Relaxed structures: NaTa0.25Sb0.75O3/PbTiO3 on NdGaO3(001)

Each layer is strained to the substrate's lattice, and an alloy is one ordered cell. In a superlattice, the layers' middles were held while the interfaces relaxed.

A superlattice of the two layers (Na11O72Pb13Sb8Ta3Ti13), relaxed in r2SCAN:
120
Lattice="5.47 0 0 0 5.47 0 -0.0077 0.0291 47.1557" pbc="T T T"
Ta 0 5.414 0.032
Ti 2.694 2.667 0.102
O 3.946 1.24 0.153
O 4.251 3.95 0.157
O 0.372 0.082 1.948
Na 5.437 2.583 1.872
O 2.369 2.806 1.939
Na 2.751 5.303 1.871
O 3.845 1.114 3.524
O 4.357 3.852 3.528
Sb 2.739 2.732 3.862
Sb 5.463 5.471 3.864
O 1.122 1.603 4.185
O 1.61 4.336 4.187
Na 2.707 0.178 5.774
O 3.206 2.624 5.773
Na 0.04 2.911 5.774
O 5.051 5.39 5.772
O 1.166 1.579 7.4
O 1.569 4.31 7.393
Ta 5.467 0.012 7.69
Sb 2.732 2.747 7.69
O 3.895 1.183 7.987
O 4.298 3.915 7.981
O 0.409 0.094 9.619
Na 5.425 2.581 9.61
O 2.263 2.867 9.616
Na 2.756 5.312 9.606
O 3.859 1.155 11.188
O 4.336 3.887 11.204
Sb 5.466 0.018 11.535
Sb 2.731 2.753 11.535
O 1.125 1.618 11.867
O 1.603 4.35 11.883
Na 2.706 0.193 13.465
O 3.198 2.639 13.455
Na 0.036 2.924 13.461
O 5.053 5.411 13.452
O 1.157 1.591 15.082
O 1.568 4.324 15.106
Ta 5.456 0.028 15.378
Sb 2.73 2.755 15.373
O 3.878 1.183 15.658
O 4.299 3.918 15.669
O 0.358 0.142 17.308
Na 5.439 2.612 17.301
O 2.285 2.821 17.298
Na 2.733 5.331 17.288
O 4.329 3.895 18.91
O 3.818 1.135 18.958
Sb 5.459 0.029 19.23
Sb 2.717 2.763 19.221
O 1.621 4.396 19.4
O 1.078 1.671 19.543
O 3.019 2.756 21.164
O 5.231 5.394 21.174
Pb 2.732 0.118 21.363
Na 0.001 2.872 21.389
O 1.286 1.434 23.049
O 1.392 4.143 23.1
Ti 0.01 0.115 23.183
Ti 2.765 2.856 23.172
O 4.006 1.295 23.273
O 4.14 4.058 23.295
Pb 0.044 2.907 25.142
Pb 2.773 0.171 25.188
O 2.619 2.696 25.163
O 0.081 5.462 25.161
O 4.162 1.432 27.123
O 4.012 4.177 27.121
Ti 0.022 0.107 27.163
O 1.465 1.258 27.212
Ti 2.734 2.842 27.158
O 1.241 3.987 27.192
Pb 2.757 0.111 29.164
O 2.748 2.733 29.16
Pb 0.003 2.847 29.156
O 5.43 5.459 29.16
O 1.225 1.534 31.149
O 1.495 4.269 31.149
Ti 5.462 0.031 31.151
O 3.96 1.263 31.154
Ti 2.727 2.766 31.151
O 4.23 3.998 31.154
O -0.004 0.031 33.152
Pb 2.727 0.031 33.152
O 2.723 2.766 33.152
Pb 5.463 2.766 33.152
O 4.23 1.533 35.15
O 3.96 4.268 35.15
Ti 5.462 0.031 35.152
O 1.495 1.263 35.155
Ti 2.727 2.766 35.152
O 1.225 3.998 35.155
Pb 2.728 0.03 37.153
O 5.458 0.03 37.153
O 2.731 2.765 37.153
Pb 5.462 2.765 37.153
O 1.215 1.571 39.123
O 1.499 4.311 39.119
Ti 0.001 5.446 39.122
O 3.987 1.321 39.174
Ti 2.72 2.707 39.172
O 4.209 4.061 39.172
O 0.064 0.09 41.147
Pb 0.003 2.64 41.133
O 2.66 2.841 41.126
Pb 2.717 5.359 41.132
O 4.181 1.516 43.071
O 4.023 4.253 43.068
Ti 5.45 5.437 43.089
O 1.393 1.405 43.207
Ti 2.739 2.695 43.202
O 1.326 4.147 43.209
Pb 5.45 2.672 45.091
O 2.875 2.823 45.118
Pb 2.716 5.388 45.093
O 5.32 0.074 45.162
O 1.205 1.585 46.967
O 1.547 4.302 46.975
